Relaxed surfaces of Zr6Ni16Ge7 (Fm-3m)

Miller indices refer to the conventional cell with roughly a = 11.7 Å. A slab's termination, or an adsorbate's site, needn't be the most stable one. Unless it was free, the lattice is the bulk crystal's, which may come from another functional.

A (110) slab (21 Ge, 48 Ni and 18 Zr atoms), relaxed in r2SCAN with the first 29 atoms held:
87
Lattice="8.1795 0 0 0 11.5676 0 0 0 25.9499" pbc="T T F"
Ni 4.09 3.825 11.59
Ni 4.09 7.743 11.59
Zr 1.698 0 11.969
Zr 6.481 0 11.969
Ni 0 4.411 12.212
Ni 0 7.157 12.212
Ge 2.045 2.892 12.315
Ge 6.135 2.892 12.315
Ge 2.045 8.676 12.315
Ge 6.135 8.676 12.315
Ni 4.09 1.373 12.419
Ni 4.09 10.195 12.419
Zr 2.391 5.784 12.662
Zr 5.788 5.784 12.662
Ni 0 1.959 13.041
Ni 0 9.609 13.041
Ge 0 0 14.36
Ge 4.09 0 14.36
Ni 2.148 1.373 14.36
Ni 6.031 1.373 14.36
Zr 4.09 3.382 14.36
Ni 1.319 3.825 14.36
Ni 6.86 3.825 14.36
Ge 0 5.784 14.36
Ni 1.319 7.743 14.36
Ni 6.86 7.743 14.36
Zr 4.09 8.186 14.36
Ni 2.148 10.195 14.36
Ni 6.031 10.195 14.36
Ni 0 1.87 7.714
Ni 0 9.697 7.714
Ge 2.077 2.89 8.112
Ge 6.103 2.89 8.112
Zr 2.221 5.784 8.085
Zr 5.959 5.784 8.085
Ge 2.077 8.678 8.112
Ge 6.103 8.678 8.112
Ni 4.09 1.326 8.255
Ni 0 4.334 8.35
Ni 0 7.233 8.35
Ni 4.09 10.241 8.255
Zr 1.731 0 8.581
Zr 6.448 0 8.581
Ni 4.09 3.842 8.858
Ni 4.09 7.725 8.858
Ge 4.09 0 10.303
Ni 2.751 1.971 10.264
Ni 5.429 1.971 10.264
Zr 0 2.377 10.257
Ni 1.959 4.398 10.264
Ni 6.221 4.398 10.264
Ge 0 5.784 10.251
Ge 4.09 5.784 10.271
Ni 1.959 7.17 10.264
Ni 6.221 7.17 10.264
Zr 0 9.19 10.257
Ni 2.751 9.597 10.264
Ni 5.429 9.597 10.264
Ni 0 1.957 15.753
Ni 0 9.611 15.753
Zr 2.405 5.784 16.015
Zr 5.775 5.784 16.015
Ni 4.09 1.347 16.293
Ni 4.09 10.22 16.293
Ge 2.07 2.899 16.37
Ge 6.11 2.899 16.37
Ge 2.07 8.669 16.37
Ge 6.11 8.669 16.37
Ni 0 4.448 16.501
Ni 0 7.119 16.501
Zr 1.719 0 16.822
Zr 6.461 0 16.822
Ni 4.09 3.813 17.175
Ni 4.09 7.755 17.175
Ni 1.981 4.487 18.298
Ni 6.199 4.487 18.298
Ni 1.981 7.081 18.298
Ni 6.199 7.081 18.298
Ni 2.733 1.99 18.395
Ni 5.446 1.99 18.395
Zr 0 2.635 18.391
Zr 0 8.932 18.391
Ni 2.733 9.577 18.395
Ni 5.446 9.577 18.395
Ge 4.09 0 18.504
Ge 4.09 5.784 18.498
Ge 0 5.784 18.583

A (110) slab (21 Ge, 48 Ni and 18 Zr atoms), relaxed in r2SCAN with the first 35 atoms held:
87
Lattice="8.1795 0 0 0 11.5676 0 0 0 27.2693" pbc="T T F"
Ni 4.09 3.825 11.59
Ni 4.09 7.743 11.59
Zr 1.698 0 11.969
Zr 6.481 0 11.969
Ni 0 4.411 12.212
Ni 0 7.157 12.212
Ge 2.045 2.892 12.315
Ge 6.135 2.892 12.315
Ge 2.045 8.676 12.315
Ge 6.135 8.676 12.315
Ni 4.09 1.373 12.419
Ni 4.09 10.195 12.419
Zr 2.391 5.784 12.662
Zr 5.788 5.784 12.662
Ni 0 1.959 13.041
Ni 0 9.609 13.041
Ge 0 0 14.36
Ge 4.09 0 14.36
Ni 2.148 1.373 14.36
Ni 6.031 1.373 14.36
Zr 4.09 3.382 14.36
Ni 1.319 3.825 14.36
Ni 6.86 3.825 14.36
Ge 0 5.784 14.36
Ni 1.319 7.743 14.36
Ni 6.86 7.743 14.36
Zr 4.09 8.186 14.36
Ni 2.148 10.195 14.36
Ni 6.031 10.195 14.36
Ni 0 1.959 15.68
Ni 0 9.609 15.68
Zr 2.391 5.784 16.059
Zr 5.788 5.784 16.059
Ni 4.09 1.373 16.302
Ni 4.09 10.195 16.302
Ni 0 9.722 7.741
Zr 2.215 5.768 8.084
Zr 5.964 5.768 8.084
Ge 2.071 8.663 8.098
Ge 6.108 8.663 8.098
Ni 4.09 1.347 8.233
Ge 2.022 2.875 8.179
Ge 6.157 2.875 8.179
Ni 4.09 10.24 8.249
Ni 0 7.221 8.335
Ni 0 4.29 8.413
Zr 1.805 11.534 8.574
Zr 6.375 11.534 8.574
Ni 4.09 7.725 8.848
Ni 4.09 3.834 8.867
Zr 0 9.204 10.241
Ni 2.751 1.967 10.27
Ni 5.428 1.967 10.27
Zr 0 2.391 10.285
Ni 1.956 4.408 10.272
Ni 6.224 4.408 10.272
Ge 0 5.799 10.253
Ge 4.09 5.787 10.267
Ni 1.966 7.172 10.26
Ni 6.214 7.172 10.26
Ni 2.744 9.603 10.258
Ni 5.435 9.603 10.258
Ge 4.09 11.564 10.316
Ge 2.059 2.894 16.37
Ge 6.12 2.894 16.37
Ge 2.054 8.691 16.371
Ge 6.125 8.691 16.371
Ni 0 4.425 16.503
Ni 0 7.139 16.512
Zr 1.703 0.004 16.826
Zr 6.477 0.004 16.826
Ni 4.09 7.681 17.129
Ni 4.09 3.791 17.178
Ni 1.959 4.454 18.304
Ni 6.221 4.454 18.304
Ni 2.736 1.969 18.393
Ni 5.443 1.969 18.393
Zr 0 2.542 18.365
Ni 1.976 7.123 18.357
Ni 6.204 7.123 18.357
Zr 0 9.03 18.36
Ni 2.785 9.506 18.419
Ni 5.395 9.506 18.419
Ge 0 5.79 18.549
Ge 4.09 11.54 18.505
Ge 4.09 5.645 18.608
Ni 4.09 7.751 19.513

A (111) slab (14 Ge, 32 Ni and 12 Zr atoms), relaxed in r2SCAN with the first 22 atoms held:
58
Lattice="8.1795 0 0 -4.0898 7.0837 0 0 0 27.1972" pbc="T T F"
Ni 1.941 1.121 11.433
Ni 6.238 1.121 11.433
Ni 4.09 4.842 11.433
Ge 0 0 12.226
Ge 4.09 0 12.226
Ni 4.09 2.361 12.172
Ge -2.045 3.542 12.226
Ge 2.045 3.542 12.226
Ni 0 4.722 12.28
Ni 0 2.242 13.019
Ni -2.148 5.963 13.019
Ni 2.148 5.963 13.019
Zr 2.391 1.381 14.179
Zr 5.788 1.381 14.179
Zr 4.09 4.322 14.179
Ni -1.319 3.961 14.434
Ni 1.319 3.961 14.434
Ni 0 6.246 14.434
Ni 0 0 14.604
Ge 0 2.361 15.565
Ge -2.045 5.903 15.565
Ge 2.045 5.903 15.565
Zr -1.792 3.688 7.588
Zr 1.792 3.688 7.588
Zr 0 6.791 7.588
Ni 0 1.668 7.808
Ni -2.645 6.25 7.808
Ni 2.645 6.25 7.808
Ni 4.09 2.361 8.019
Ge 2.048 1.183 8.844
Ge 6.131 1.183 8.844
Ge 4.09 4.718 8.844
Ni 0 0 9.833
Ni 4.09 0.813 10.027
Ni 2.749 3.136 10.027
Ni 5.431 3.136 10.027
Zr 0 2.757 10.252
Zr -1.702 5.705 10.252
Zr 1.702 5.705 10.252
Ni 0 4.722 16.543
Ni 1.335 0.771 16.711
Ni 6.845 0.771 16.711
Ni 4.09 5.542 16.711
Zr 4.09 0.407 16.917
Zr 2.397 3.339 16.917
Zr 5.783 3.339 16.917
Ni 0 2.447 18.135
Ni -1.97 5.86 18.135
Ni 1.97 5.86 18.135
Ni 0 0 18.773
Ni 4.09 2.361 18.92
Ge 0 4.722 18.942
Ge 2.018 1.165 18.992
Ge 6.162 1.165 18.992
Ge 4.09 4.754 18.992
Ni -2.002 3.567 19.349
Ni 2.002 3.567 19.349
Ni 0 7.034 19.349

A (331) slab (28 Ge, 64 Ni and 24 Zr atoms), relaxed in r2SCAN with the first 48 atoms held:
116
Lattice="8.1795 0 0 4.0898 17.8268 0 0 0 26.1072" pbc="T T F"
Ni 4.09 11.307 11.032
Ni 2.148 2.274 11.166
Ni 6.031 2.274 11.166
Zr 6.481 12.746 11.154
Zr 9.878 12.746 11.154
Ge 4.09 0.938 11.481
Ge 8.18 0.938 11.481
Ge 6.135 9.852 11.481
Ge 10.224 9.852 11.481
Zr 2.391 6.957 11.807
Zr 5.788 6.957 11.807
Ni 6.238 17.429 11.796
Ni 10.121 17.429 11.796
Ni 8.18 8.397 11.93
Ni 8.18 3.148 12.315
Zr 8.18 15.474 12.257
Ni 4.09 9.11 12.401
Ni 5.409 15.042 12.358
Ni 10.95 15.042 12.358
Ni 8.18 5.724 12.56
Ge 2.045 4.222 12.808
Ge 6.135 4.222 12.808
Ge 4.09 13.136 12.808
Ni 4.09 2.72 13.055
Ni 4.09 17.161 13.214
Ni 4.09 5.297 13.3
Ni 2.77 11.229 13.257
Ni 5.409 11.229 13.257
Zr 8.18 10.798 13.359
Ni 4.09 0.047 13.685
Zr 1.698 1.487 13.808
Zr 6.481 1.487 13.808
Ni 6.238 8.842 13.82
Ni 10.121 8.842 13.82
Ge 4.09 7.506 14.134
Ge 8.18 7.506 14.134
Ge 6.135 16.419 14.134
Ge 10.224 16.419 14.134
Ni 1.941 6.17 14.449
Ni 6.238 6.17 14.449
Zr 6.481 13.525 14.461
Zr 9.878 13.525 14.461
Ni 4.09 14.965 14.584
Zr 8.18 4.214 14.91
Ni 2.77 3.783 15.012
Ni 5.409 3.783 15.012
Ni 4.09 9.715 14.969
Ni 8.18 15.678 15.055
Ge 8.18 17.686 7.597
Ni 6.747 15.876 8.024
Ni 9.612 15.876 8.024
Ni 4.09 4.201 8.133
Zr 4.09 15.2 8.152
Ni 8.18 4.739 8.594
Zr 2.318 6.093 8.636
Zr 5.861 6.093 8.636
Ge 4.09 12.13 8.7
Ni 6.066 13.462 8.659
Ni 10.293 13.462 8.659
Ge 2.022 3.226 8.759
Ge 6.157 3.226 8.759
Ge 8.18 12.158 8.767
Ni 4.09 1.801 9.134
Zr 1.784 0.344 9.211
Zr 6.396 0.344 9.211
Ni 6.082 10.949 9.256
Ni 10.277 10.949 9.256
Zr 4.09 9.039 9.614
Ni 8.18 14.397 9.578
Ni 8.18 2.47 9.665
Ni 6.734 8.454 9.662
Ni 9.625 8.454 9.662
Ni 8.18 16.981 9.982
Ge 8.18 6.626 10.141
Ge 6.161 15.451 10.202
Ge 10.198 15.451 10.202
Ni 4.09 13.922 10.42
Ni 8.18 10.533 10.508
Ni 4.09 16.536 10.544
Ni 1.354 4.658 10.625
Ni 6.826 4.658 10.625
Zr 4.09 4.211 10.706
Ni 4.09 12.321 15.181
Ge 4.09 1.866 15.418
Ge 6.148 10.801 15.396
Ge 10.211 10.801 15.396
Ni 8.18 9.24 15.791
Ni 4.09 5.928 15.949
Ni 6.84 17.793 15.89
Ni 9.519 17.793 15.89
Ni 8.18 11.847 16.024
Zr 4.09 17.422 15.976
Ni 8.18 6.511 16.326
Zr 2.28 8.068 16.386
Zr 5.899 8.068 16.386
Ni 6.056 15.38 16.514
Ni 10.303 15.38 16.514
Ge 2.062 5.199 16.871
Ge 6.117 5.199 16.871
Ni 6.063 12.731 16.946
Ni 10.296 12.731 16.946
Ge 4.09 14.047 16.895
Ge 8.18 14.064 16.898
Zr 1.752 2.284 17.089
Zr 6.427 2.284 17.089
Ni 4.09 3.615 17.124
Zr 4.09 10.962 17.42
Ni 8.18 4.248 17.54
Ni 6.809 10.336 17.534
Ni 9.55 10.336 17.534
Ni 8.18 16.329 17.557
Ni 4.09 1.039 17.721
Ni 4.09 16.111 18.071
Ge 6.174 17.351 18.13
Ge 10.185 17.351 18.13
Ni 8.18 0.745 18.352

A (100) slab (14 Ge, 32 Ni and 12 Zr atoms), relaxed in r2SCAN with the first 24 atoms held:
58
Lattice="8.1795 0 0 0 8.1795 0 0 0 25.1948" pbc="T T F"
Ge 2.045 2.045 10.392
Ge 6.135 2.045 10.392
Ge 2.045 6.135 10.392
Ge 6.135 6.135 10.392
Zr 4.09 4.09 10.882
Ni 4.09 1.319 11.325
Ni 1.319 4.09 11.325
Ni 6.86 4.09 11.325
Ni 4.09 6.86 11.325
Ni 1.941 0 11.911
Ni 6.238 0 11.911
Ni 0 1.941 11.911
Ni 0 6.238 11.911
Ge 0 0 13.284
Ge 4.09 0 13.284
Zr 2.391 2.391 13.284
Zr 5.788 2.391 13.284
Ge 0 4.09 13.284
Zr 2.391 5.788 13.284
Zr 5.788 5.788 13.284
Ni 1.941 0 14.657
Ni 6.238 0 14.657
Ni 0 1.941 14.657
Ni 0 6.238 14.657
Ge 4.09 0 7.378
Ge 0 4.09 7.378
Ge 4.09 4.09 7.361
Zr 1.803 1.803 7.601
Zr 6.376 1.803 7.601
Zr 1.803 6.376 7.601
Zr 6.376 6.376 7.601
Ni 4.09 2.18 8.853
Ni 2.18 4.09 8.853
Ni 6 4.09 8.853
Ni 4.09 6 8.853
Ni 2.786 0 9.421
Ni 5.394 0 9.421
Ni 0 2.786 9.421
Ni 0 5.394 9.421
Zr 0 0 9.838
Ni 4.09 1.339 15.221
Ni 1.339 4.09 15.221
Ni 6.841 4.09 15.221
Ni 4.09 6.841 15.221
Zr 4.09 4.09 15.633
Ge 2.021 2.021 16.305
Ge 6.158 2.021 16.305
Ge 2.021 6.158 16.305
Ge 6.158 6.158 16.305
Zr 0 0 16.54
Ni 2.882 0 17.027
Ni 5.297 0 17.027
Ni 0 2.882 17.027
Ni 0 5.297 17.027
Ni 4.09 2.267 17.499
Ni 2.267 4.09 17.499
Ni 5.913 4.09 17.499
Ni 4.09 5.913 17.499
